Relaxed structures: P4/nmm BiOBr(001) on P4/nmm BiOCl(001)

1 cell of BiOBr(001) on 1 of BiOCl(001), with [010] along [100]; the film is strained by −0.8% and −0.8% in the plane and +1.7% along its normal. The learned potential PET-MAD placed the film on the substrate, for up to three pairs of terminations. DFT then relaxed up to 6 Å on each side of the interface, with the rest of the substrate held and the rest of the film rigid, and the same atoms of each slab alone.

The interface (12 Bi, 6 Br, 6 Cl and 12 O atoms), relaxed in r2SCAN+rVV10:
36
Lattice="3.8929 0 0 0 3.8929 0 0 0 57.6" pbc="T T F"
Cl 1.946 0.005 6.546
Bi 3.888 1.946 7.921
O 3.892 0.004 9.176
O 1.945 1.949 9.174
Bi 1.944 0.005 10.424
Cl 0 1.946 11.764
Cl 1.946 0 13.938
Bi 0 1.946 15.269
O 0 0 16.527
O 1.946 1.946 16.527
Bi 1.946 0 17.785
Cl 0 1.946 19.115
Cl 1.946 0 21.29
Bi 3.892 1.947 22.623
O 3.893 0 23.876
O 1.946 1.947 23.876
Bi 1.946 0.001 25.125
Cl 3.892 1.946 26.47
Br 1.944 3.89 28.872
Bi 3.889 1.943 30.422
O 1.943 1.944 31.678
O 3.889 3.889 31.679
Bi 1.942 3.891 32.931
Br 3.889 1.944 34.503
Br 1.942 3.89 37.118
Bi 3.889 1.944 38.689
O 1.942 1.945 39.952
O 3.889 3.89 39.951
Bi 1.943 3.891 41.214
Br 3.889 1.944 42.786
Br 1.942 3.89 45.401
Bi 3.886 1.945 46.953
O 1.94 1.945 48.212
O 3.887 3.89 48.208
Bi 1.937 3.889 49.465
Br 3.887 1.946 51.069

The strained slab of P4/nmm BiOBr(001) alone (6 Bi, 6 Br and 6 O atoms), relaxed in r2SCAN+rVV10:
18
Lattice="3.8929 0 0 0 3.8929 0 0 0 35.84" pbc="T T F"
Br 1.943 3.891 6.801
Bi 3.889 1.943 8.399
O 1.943 1.943 9.651
O 3.889 3.89 9.652
Bi 1.943 3.89 10.905
Br 3.89 1.943 12.473
Br 1.943 3.889 15.088
Bi 3.89 1.943 16.659
O 1.943 1.944 17.922
O 3.89 3.888 17.921
Bi 1.944 3.889 19.183
Br 3.89 1.943 20.756
Br 1.943 3.889 23.371
Bi 3.887 1.944 24.922
O 1.941 1.944 26.182
O 3.888 3.889 26.178
Bi 1.938 3.887 27.435
Br 3.888 1.944 29.039
